Relaxed structures from a DFT study of the reaction N-H* + Hf(NMe2)4 → N-Hf(NMe2)3* + HNMe2 (first ligand exchange) on β-Si3N4(10-10) with 4.5 NH2 and 4.5 NH per nm²

They can include metastable forms and reference structures, such as a clean host or a free molecule. Learned potentials proposed many of the starting structures, and made any amorphous part.

A slab (C6H47HfN57Si36), relaxed in r2SCAN+rVV10 with the first 48 atoms held:
147
Lattice="11.5584 0 0 -1.5723 11.451 0 0 0 27.5" pbc="T T F"
H 10.957 0.417 6
H 8.768 2.325 6
H 6.58 4.234 6
H 4.391 6.142 6
H 2.203 8.051 6
H 0.014 9.96 6
H 4.838 0.961 7.159
H 2.649 2.869 7.159
H 0.461 4.778 7.159
H 9.831 6.686 7.159
H 7.642 8.595 7.159
H 5.454 10.504 7.159
Si 10.872 0.317 7.477
Si 8.683 2.225 7.477
Si 6.495 4.134 7.477
Si 4.306 6.042 7.477
Si 2.118 7.951 7.477
Si -0.071 9.859 7.477
N 5.232 0.477 7.955
N 9.247 0.663 7.975
N 3.044 2.386 7.955
N 7.058 2.571 7.975
N 0.855 4.294 7.955
N 4.87 4.48 7.975
N 10.225 6.203 7.955
N 2.681 6.388 7.975
N 8.037 8.111 7.955
N 0.493 8.297 7.975
N 5.848 10.02 7.955
N 9.863 10.205 7.975
N 0.355 1.511 8.179
N 9.725 3.42 8.179
N 7.536 5.328 8.179
N 5.348 7.237 8.179
N 3.159 9.145 8.179
N 0.971 11.054 8.179
Si 1.998 1.187 8.629
Si -0.191 3.095 8.629
Si 9.18 5.003 8.629
Si 6.991 6.912 8.629
Si 4.803 8.82 8.629
Si 2.614 10.729 8.629
Si 6.138 1.516 8.997
Si 3.95 3.425 8.997
Si 1.761 5.333 8.997
Si -0.427 7.242 8.997
Si 8.943 9.15 8.997
Si 6.754 11.059 8.997
N 7.254 0.6 9.946
N 5.061 2.507 9.948
N 2.874 4.412 9.945
N 0.685 6.326 9.943
N 10.061 8.236 9.945
N 7.868 10.143 9.947
N 2.112 1.269 10.355
N -0.069 3.178 10.361
N 9.305 5.092 10.359
N 7.114 6.998 10.36
N 4.926 8.906 10.355
N 2.736 10.811 10.353
Si 3.242 0.352 11.3
Si 1.053 2.262 11.309
Si 10.421 4.173 11.31
Si 8.235 6.082 11.312
Si 6.04 7.988 11.311
Si 3.852 9.889 11.31
Si 7.371 0.728 11.672
Si 5.189 2.638 11.675
Si 2.999 4.535 11.67
Si 0.807 6.461 11.667
Si 10.195 8.358 11.672
Si 7.99 10.266 11.673
N 6.824 2.308 12.143
N 2.437 6.106 12.128
N 9.631 9.935 12.139
N 9.011 0.393 12.155
N 4.634 4.217 12.16
N 0.272 8.034 12.164
N 4.135 1.434 12.282
N 1.95 3.332 12.313
N -0.231 5.243 12.31
N 9.154 7.145 12.308
N 6.958 9.051 12.297
N 4.76 10.968 12.281
N 0.158 1.234 12.395
N 9.528 3.137 12.376
N 7.339 5.043 12.372
N 5.138 6.958 12.381
N 2.958 8.847 12.369
N 0.763 10.774 12.353
Si 10.075 1.563 12.844
Si 3.496 7.273 12.824
Si -0.857 11.111 12.812
Si 7.894 3.466 12.85
Si 5.712 5.385 12.856
Si 1.334 9.223 12.902
H 2.309 2.867 13.138
H 0.186 4.755 13.094
H 9.556 6.665 13.104
H 4.279 1.141 13.239
H 7.241 8.657 13.184
H 4.943 10.66 13.225
N 3.327 6.954 14.516
N 10.028 1.339 14.566
N 7.822 3.197 14.556
N 5.699 5.166 14.571
N 1.245 9.298 14.594
N -0.943 10.941 14.577
H 3.737 3.175 14.666
H 2.473 6.53 14.843
H 3.881 9.775 14.779
H -1.184 9.976 14.791
H 11.383 0.057 14.886
H 9.078 1.403 14.92
H 6.913 3.449 14.936
H 4.817 5.45 14.983
H 6.445 5.66 15.046
H 1.807 8.576 15.031
H 10.566 2.044 15.058
H 1.17 3 15.096
H 8.53 3.686 15.092
H 3.736 7.556 15.216
H 4.746 1.886 15.341
H 4.95 11.037 15.437
C 3.842 2.476 15.511
N 2.693 1.614 15.679
C 4.195 10.273 15.699
Hf 1.049 10.99 15.864
C 1.51 2.397 15.96
H 0.681 1.753 16.269
H 4.723 9.537 16.336
H 4.016 3.099 16.404
N 3.057 10.846 16.366
H 1.687 3.105 16.787
H -0.31 8.622 17.025
H 5.788 0.843 17.399
C 5.043 0.053 17.59
N 0.051 10.612 17.599
C -0.473 9.291 17.876
H 4.192 0.523 18.091
H 10.002 9.317 18.075
H 3.924 10.796 18.302
H 1.815 1.053 18.482
C 1.42 0.06 18.711
H 0.007 8.833 18.754
H 0.352 0.172 18.953
H 0.35 11.153 19.623

A slab (C6H47HfN57Si36), relaxed in r2SCAN+rVV10 with the first 48 atoms held:
147
Lattice="11.5584 0 0 -1.5723 11.451 0 0 0 27.5" pbc="T T F"
H 10.957 0.417 6
H 8.768 2.325 6
H 6.58 4.234 6
H 4.391 6.142 6
H 2.203 8.051 6
H 0.014 9.96 6
H 4.838 0.961 7.159
H 2.649 2.869 7.159
H 0.461 4.778 7.159
H 9.831 6.686 7.159
H 7.642 8.595 7.159
H 5.454 10.504 7.159
Si 10.872 0.317 7.477
Si 8.683 2.225 7.477
Si 6.495 4.134 7.477
Si 4.306 6.042 7.477
Si 2.118 7.951 7.477
Si -0.071 9.859 7.477
N 5.232 0.477 7.955
N 9.247 0.663 7.975
N 3.044 2.386 7.955
N 7.058 2.571 7.975
N 0.855 4.294 7.955
N 4.87 4.48 7.975
N 10.225 6.203 7.955
N 2.681 6.388 7.975
N 8.037 8.111 7.955
N 0.493 8.297 7.975
N 5.848 10.02 7.955
N 9.863 10.205 7.975
N 0.355 1.511 8.179
N 9.725 3.42 8.179
N 7.536 5.328 8.179
N 5.348 7.237 8.179
N 3.159 9.145 8.179
N 0.971 11.054 8.179
Si 1.998 1.187 8.629
Si -0.191 3.095 8.629
Si 9.18 5.003 8.629
Si 6.991 6.912 8.629
Si 4.803 8.82 8.629
Si 2.614 10.729 8.629
Si 6.138 1.516 8.997
Si 3.95 3.425 8.997
Si 1.761 5.333 8.997
Si -0.427 7.242 8.997
Si 8.943 9.15 8.997
Si 6.754 11.059 8.997
N 7.254 0.6 9.946
N 5.061 2.507 9.948
N 2.873 4.412 9.945
N 0.685 6.327 9.943
N 10.061 8.236 9.946
N 7.868 10.143 9.947
N 2.112 1.268 10.355
N -0.069 3.177 10.361
N 9.305 5.092 10.359
N 7.113 6.998 10.36
N 4.926 8.905 10.356
N 2.735 10.811 10.353
Si 3.242 0.352 11.3
Si 1.053 2.261 11.309
Si 10.421 4.172 11.309
Si 8.234 6.081 11.311
Si 6.04 7.987 11.312
Si 3.852 9.888 11.31
Si 7.371 0.727 11.672
Si 5.188 2.637 11.675
Si 2.998 4.534 11.67
Si 0.806 6.46 11.667
Si 10.195 8.358 11.672
Si 7.989 10.265 11.673
N 6.823 2.307 12.143
N 2.436 6.105 12.128
N 9.63 9.935 12.14
N 9.01 0.392 12.155
N 4.633 4.216 12.16
N 0.272 8.034 12.165
N 4.135 1.433 12.283
N 1.95 3.33 12.313
N -0.231 5.242 12.31
N 9.154 7.145 12.308
N 6.958 9.05 12.299
N 4.759 10.968 12.282
N 0.157 1.233 12.394
N 9.527 3.136 12.375
N 7.338 5.042 12.371
N 5.138 6.957 12.381
N 2.958 8.846 12.368
N 0.762 10.773 12.353
Si 10.075 1.562 12.844
Si 3.495 7.272 12.824
Si -0.857 11.11 12.812
Si 7.894 3.466 12.851
Si 5.711 5.384 12.856
Si 1.335 9.222 12.902
H 2.312 2.863 13.135
H 0.189 4.752 13.092
H 9.555 6.664 13.104
H 4.288 1.134 13.237
H 7.251 8.648 13.178
H 4.946 10.657 13.224
N 3.328 6.954 14.517
N 10.027 1.338 14.565
N 7.824 3.198 14.557
N 5.698 5.165 14.57
N 1.248 9.299 14.594
N -0.942 10.942 14.577
H 3.731 3.175 14.663
H 2.471 6.538 14.847
H 3.884 9.772 14.779
H -1.18 9.976 14.793
H 11.383 0.056 14.887
H 9.076 1.401 14.919
H 6.917 3.454 14.938
H 4.813 5.443 14.979
H 6.438 5.668 15.045
H 1.813 8.579 15.031
H 10.563 2.046 15.057
H 1.162 2.991 15.09
H 8.534 3.685 15.09
H 3.747 7.549 15.216
H 4.742 1.895 15.348
H 4.964 11.022 15.443
C 3.835 2.482 15.512
N 2.69 1.616 15.683
C 4.197 10.266 15.701
Hf 1.051 10.993 15.863
C 1.502 2.395 15.958
H 0.676 1.748 16.267
H 4.712 9.525 16.34
H 4.004 3.111 16.402
N 3.062 10.854 16.359
H 1.675 3.107 16.782
H -0.245 8.6 17.051
H 5.803 0.847 17.386
C 5.051 0.065 17.58
N 0.062 10.607 17.6
C -0.43 9.276 17.892
H 4.203 0.546 18.076
H 10.043 9.277 18.083
H 3.924 10.809 18.298
H 1.795 1.056 18.474
C 1.422 0.057 18.71
H 0.055 8.843 18.78
H 0.353 0.148 18.959
H 0.365 11.164 19.62

A slab (C6H47HfN57Si36), relaxed in r2SCAN+rVV10 with the first 48 atoms held:
147
Lattice="11.5584 0 0 -1.5723 11.451 0 0 0 27.5" pbc="T T F"
H 10.957 0.417 6
H 8.768 2.325 6
H 6.58 4.234 6
H 4.391 6.142 6
H 2.203 8.051 6
H 0.014 9.96 6
H 4.838 0.961 7.159
H 2.649 2.869 7.159
H 0.461 4.778 7.159
H 9.831 6.686 7.159
H 7.642 8.595 7.159
H 5.454 10.504 7.159
Si 10.872 0.317 7.477
Si 8.683 2.225 7.477
Si 6.495 4.134 7.477
Si 4.306 6.042 7.477
Si 2.118 7.951 7.477
Si -0.071 9.859 7.477
N 5.232 0.477 7.955
N 9.247 0.663 7.975
N 3.044 2.386 7.955
N 7.058 2.571 7.975
N 0.855 4.294 7.955
N 4.87 4.48 7.975
N 10.225 6.203 7.955
N 2.681 6.388 7.975
N 8.037 8.111 7.955
N 0.493 8.297 7.975
N 5.848 10.02 7.955
N 9.863 10.205 7.975
N 0.355 1.511 8.179
N 9.725 3.42 8.179
N 7.536 5.328 8.179
N 5.348 7.237 8.179
N 3.159 9.145 8.179
N 0.971 11.054 8.179
Si 1.998 1.187 8.629
Si -0.191 3.095 8.629
Si 9.18 5.003 8.629
Si 6.991 6.912 8.629
Si 4.803 8.82 8.629
Si 2.614 10.729 8.629
Si 6.138 1.516 8.997
Si 3.95 3.425 8.997
Si 1.761 5.333 8.997
Si -0.427 7.242 8.997
Si 8.943 9.15 8.997
Si 6.754 11.059 8.997
N 7.249 0.598 9.941
N 0.687 6.32 9.941
N 10.053 8.237 9.944
N 7.871 10.142 9.946
N 5.066 2.51 9.95
N 2.879 4.417 9.95
N 2.112 1.262 10.361
N -0.072 3.182 10.355
N 9.301 5.088 10.356
N 7.112 7.002 10.357
N 4.922 8.911 10.359
N 2.73 10.815 10.358
Si 3.229 0.342 11.32
Si 1.041 2.258 11.305
Si 10.422 4.173 11.311
Si 8.238 6.085 11.302
Si 6.043 7.996 11.305
Si 3.84 9.895 11.311
Si 7.368 0.717 11.663
Si 5.189 2.625 11.679
Si 2.999 4.533 11.679
Si 0.806 6.457 11.665
Si 10.194 8.369 11.67
Si 7.997 10.262 11.672
N 9 0.38 12.132
N 0.271 8.039 12.106
N 6.831 2.291 12.154
N 4.64 4.2 12.172
N 2.446 6.11 12.154
N 9.629 9.943 12.178
N 4.148 1.416 12.299
N 1.951 3.328 12.29
N -0.238 5.253 12.295
N 9.134 7.163 12.293
N 6.952 9.053 12.318
N 4.761 10.957 12.302
N 0.13 1.237 12.369
N 9.518 3.136 12.377
N 7.331 5.052 12.364
N 5.132 6.958 12.359
N 2.944 8.863 12.374
N 0.769 10.768 12.4
Si 10.052 1.555 12.826
Si 7.877 3.485 12.841
Si 5.694 5.398 12.834
Si 3.494 7.305 12.809
Si 1.315 9.19 12.918
Si -0.856 11.126 12.867
H 7.387 8.55 13.083
H 5.13 10.497 13.124
H 4.435 1.015 13.182
H 2.187 2.964 13.202
H 0.052 4.875 13.187
H 9.452 6.746 13.158
N 9.858 1.272 14.516
N 7.644 3.411 14.558
N 5.516 5.367 14.563
N 3.367 7.212 14.574
N 1.211 8.936 14.592
N -0.851 10.98 14.589
H 0.287 3.599 14.739
H 10.039 8.291 14.722
H 9.136 0.659 14.857
H 5.778 4.462 14.944
H 3.957 6.415 14.862
H 0.385 9.443 14.924
H 1.483 0.032 15.029
H 7.911 2.524 14.963
H 6.116 6.05 15.017
H 3.813 8.043 14.962
H 9.84 11.271 15.022
H 2.796 3.779 15.061
H 8.13 4.138 15.072
H 10.235 1.875 15.23
H 10.824 4.916 15.367
H 9.111 6.919 15.386
C 0.16 4.322 15.569
C 9.765 7.78 15.645
N 1.315 5.17 15.73
Hf 1.38 7.264 15.864
C 2.492 4.359 15.951
H 3.354 4.965 16.238
H 9.135 8.475 16.228
N -0.629 7.367 16.377
H -0.032 3.715 16.474
H 2.326 3.63 16.763
H 2.752 9.681 17.017
H 9.877 5.911 17.506
C 10.545 6.78 17.642
N 2.414 7.685 17.57
C 2.951 9 17.849
H 4.041 8.969 18.01
H -0.14 6.433 18.201
H 10.007 7.499 18.28
H 2.245 5.782 18.438
C 2.645 6.772 18.667
H 2.507 9.441 18.754
H 3.719 6.658 18.882
H 2.167 7.121 19.596

A slab (C6H47HfN57Si36), relaxed in r2SCAN+rVV10 with the first 48 atoms held:
147
Lattice="11.5584 0 0 -1.5723 11.451 0 0 0 27.5" pbc="T T F"
H 10.956 0.417 6
H 8.768 2.326 6
H 6.58 4.234 6
H 4.391 6.142 6
H 2.203 8.051 6
H 0.014 9.96 6
H 4.838 0.961 7.159
H 2.649 2.87 7.159
H 0.461 4.778 7.159
H 9.831 6.686 7.159
H 7.642 8.595 7.159
H 5.454 10.504 7.159
Si 10.872 0.317 7.477
Si 8.683 2.225 7.477
Si 6.495 4.134 7.477
Si 4.306 6.042 7.477
Si 2.118 7.951 7.477
Si -0.071 9.859 7.477
N 5.232 0.477 7.956
N 9.247 0.663 7.975
N 3.044 2.386 7.956
N 7.058 2.571 7.975
N 0.855 4.294 7.956
N 4.87 4.48 7.975
N 10.225 6.203 7.956
N 2.681 6.388 7.975
N 8.037 8.111 7.956
N 0.493 8.297 7.975
N 5.848 10.02 7.956
N 9.863 10.205 7.975
N 0.355 1.511 8.179
N 9.725 3.42 8.179
N 7.536 5.328 8.179
N 5.348 7.237 8.179
N 3.159 9.145 8.179
N 0.971 11.054 8.179
Si 1.998 1.186 8.629
Si -0.19 3.095 8.629
Si 9.18 5.004 8.629
Si 6.991 6.912 8.629
Si 4.802 8.82 8.629
Si 2.614 10.729 8.629
Si 6.138 1.516 8.997
Si 3.95 3.425 8.997
Si 1.761 5.333 8.997
Si -0.427 7.242 8.997
Si 8.943 9.15 8.997
Si 6.754 11.059 8.997
N 7.254 0.599 9.947
N 5.063 2.507 9.948
N 2.873 4.411 9.945
N 0.685 6.327 9.941
N 10.063 8.238 9.946
N 7.87 10.144 9.947
N 2.105 1.264 10.355
N -0.07 3.178 10.361
N 9.306 5.095 10.359
N 7.114 7.002 10.36
N 4.927 8.911 10.354
N 2.731 10.813 10.354
Si 3.241 0.357 11.301
Si 1.052 2.263 11.31
Si 10.423 4.177 11.309
Si 8.237 6.088 11.311
Si 6.041 7.993 11.311
Si 3.853 9.894 11.309
Si 7.372 0.73 11.673
Si 5.192 2.643 11.674
Si 3.001 4.534 11.67
Si 0.81 6.462 11.665
Si 10.199 8.362 11.674
Si 7.994 10.269 11.673
N 6.828 2.312 12.14
N 2.439 6.106 12.123
N 9.638 9.94 12.141
N 9.013 0.396 12.156
N 4.638 4.221 12.161
N 0.278 8.038 12.162
N 4.138 1.44 12.273
N 1.951 3.332 12.312
N -0.229 5.246 12.31
N 9.158 7.149 12.307
N 6.963 9.054 12.295
N 4.761 10.971 12.28
N 0.156 1.239 12.4
N 9.528 3.144 12.377
N 7.34 5.049 12.372
N 5.137 6.964 12.378
N 2.96 8.851 12.366
N 0.769 10.787 12.375
Si 10.074 1.57 12.843
Si 7.894 3.473 12.849
Si 3.494 7.277 12.821
Si -0.857 11.116 12.825
Si 5.714 5.394 12.856
Si 1.338 9.226 12.901
H 0.192 4.754 13.09
H 9.547 6.676 13.113
H 2.287 2.875 13.152
H 7.219 8.677 13.196
H 4.887 10.702 13.245
H 4.188 1.216 13.257
N 3.309 6.952 14.511
N 10.014 1.36 14.57
H 3.761 3.244 14.641
N 7.813 3.207 14.556
N 5.703 5.192 14.573
N 1.237 9.312 14.587
N -0.978 10.965 14.593
H 2.464 6.492 14.812
H -1.21 10.001 14.822
H 11.335 0.086 14.867
H 9.058 1.416 14.909
H 6.9 3.46 14.927
H 3.887 9.713 14.853
H 10.525 2.095 15.049
H 4.828 5.503 14.983
H 6.46 5.681 15.036
H 1.22 3.153 15.072
H 8.511 3.708 15.094
H 1.59 8.496 15.071
H 4.738 1.893 15.233
H 3.655 7.587 15.216
C 3.845 2.49 15.439
N 2.669 1.652 15.547
H 4.969 10.974 15.491
C 4.186 10.242 15.76
Hf 1.05 11.022 15.822
C 1.525 2.468 15.887
H 0.661 1.848 16.136
H 4.036 3.052 16.37
H 4.67 9.523 16.447
N 3.042 10.878 16.356
H 1.727 3.099 16.769
H 11.488 0.144 17.261
H 5.756 0.952 17.296
C 5.005 0.182 17.533
N 0.134 10.503 17.571
H 4.142 0.688 17.977
C -1.17 10.953 18.008
H 1.718 9.291 18.222
H 9.707 10.106 18.186
H 3.868 10.981 18.307
C 0.728 9.614 18.549
H 0.111 8.717 18.708
H 0.459 0.073 18.948
H 0.841 10.106 19.528

A slab (C6H47HfN57Si36), relaxed in r2SCAN+rVV10 with the first 48 atoms held:
147
Lattice="11.5584 0 0 -1.5723 11.451 0 0 0 27.5" pbc="T T F"
H 10.956 0.417 6
H 8.768 2.326 6
H 6.58 4.234 6
H 4.391 6.142 6
H 2.203 8.051 6
H 0.014 9.96 6
H 4.838 0.961 7.159
H 2.649 2.87 7.159
H 0.461 4.778 7.159
H 9.831 6.686 7.159
H 7.642 8.595 7.159
H 5.454 10.504 7.159
Si 10.872 0.317 7.477
Si 8.683 2.225 7.477
Si 6.495 4.134 7.477
Si 4.306 6.042 7.477
Si 2.118 7.951 7.477
Si -0.071 9.859 7.477
N 5.232 0.477 7.956
N 9.247 0.663 7.975
N 3.044 2.386 7.956
N 7.058 2.571 7.975
N 0.855 4.294 7.956
N 4.87 4.48 7.975
N 10.225 6.203 7.956
N 2.681 6.388 7.975
N 8.037 8.111 7.956
N 0.493 8.297 7.975
N 5.848 10.02 7.956
N 9.863 10.205 7.975
N 0.355 1.511 8.179
N 9.725 3.42 8.179
N 7.536 5.328 8.179
N 5.348 7.237 8.179
N 3.159 9.145 8.179
N 0.971 11.054 8.179
Si 1.998 1.186 8.629
Si -0.19 3.095 8.629
Si 9.18 5.004 8.629
Si 6.991 6.912 8.629
Si 4.802 8.82 8.629
Si 2.614 10.729 8.629
Si 6.138 1.516 8.997
Si 3.95 3.425 8.997
Si 1.761 5.333 8.997
Si -0.427 7.242 8.997
Si 8.943 9.15 8.997
Si 6.754 11.059 8.997
N 7.251 0.602 9.945
N 5.061 2.507 9.941
N 2.875 4.418 9.946
N 0.692 6.324 9.944
N 10.053 8.233 9.945
N 7.868 10.145 9.948
N 2.117 1.259 10.361
N -0.072 3.174 10.357
N 9.298 5.081 10.359
N 7.122 6.998 10.358
N 4.93 8.908 10.358
N 2.736 10.817 10.356
Si 3.226 0.331 11.321
Si 1.043 2.249 11.307
Si 10.423 4.165 11.313
Si 8.239 6.079 11.31
Si 6.053 7.99 11.303
Si 3.848 9.895 11.305
Si 7.374 0.722 11.67
Si 5.174 2.614 11.663
Si 2.986 4.531 11.671
Si 0.808 6.461 11.673
Si 10.191 8.365 11.673
Si 7.993 10.273 11.676
N 9.004 0.399 12.15
N 6.809 2.297 12.144
N 4.622 4.188 12.142
N 0.266 8.036 12.123
N 2.449 6.107 12.173
N 9.623 9.937 12.159
N 4.144 1.405 12.312
N 1.957 3.316 12.295
N -0.228 5.243 12.281
N 5.148 6.935 12.348
N 9.135 7.155 12.309
N 2.947 8.854 12.346
N 6.948 9.058 12.314
N 4.761 10.961 12.305
N 0.148 1.219 12.369
N 9.519 3.139 12.389
N 7.332 5.043 12.382
N 0.772 10.753 12.399
Si 7.882 3.459 12.839
Si 5.687 5.362 12.811
Si 3.513 7.308 12.793
Si 10.083 1.556 12.859
Si 1.328 9.179 12.926
Si -0.855 11.1 12.859
H 4.545 0.92 13.106
H 2.288 2.885 13.147
H 9.503 6.707 13.138
H 7.36 8.579 13.105
H 5.146 10.497 13.118
H 0.018 4.934 13.211
N 7.787 3.169 14.543
N 5.44 5.198 14.524
N 10.034 1.302 14.567
N 3.468 7.317 14.563
N 1.279 8.948 14.606
N -0.893 10.893 14.568
H 10.133 5.089 14.714
H 0.657 3.754 14.817
H 3.9 8.199 14.836
H 6.865 3.053 14.931
H 5.017 4.344 14.853
H 4.094 6.572 14.888
H 0.458 9.458 14.944
H 9.134 1.571 14.953
H 9.759 11.088 14.979
H 10.754 1.801 15.078
H -0.189 11.418 15.074
H 8.337 3.762 15.152
H 6.163 5.496 15.164
H 10.148 6.752 15.318
C 10.54 5.748 15.501
N 0.426 5.75 15.501
C 0.945 4.408 15.659
H 2.039 4.418 15.698
Hf 1.591 7.394 15.998
H -1.162 8.632 16.298
H 10.122 5.4 16.463
H 0.583 3.922 16.582
H 4.921 7.583 16.758
N 3.077 6.715 17.283
C -0.787 8.863 17.299
H -0.839 9.959 17.407
H 5.052 5.985 17.514
C 4.48 6.93 17.515
N 0.558 8.366 17.496
H 10.067 8.435 18.03
H 1.446 5.734 18.193
H 2.983 4.856 18.303
C 2.527 5.859 18.32
H 4.666 7.4 18.494
C 1.052 8.791 18.787
H 2.08 8.462 18.933
H 1.033 9.889 18.884
H 2.686 6.271 19.328
H 0.44 8.391 19.612
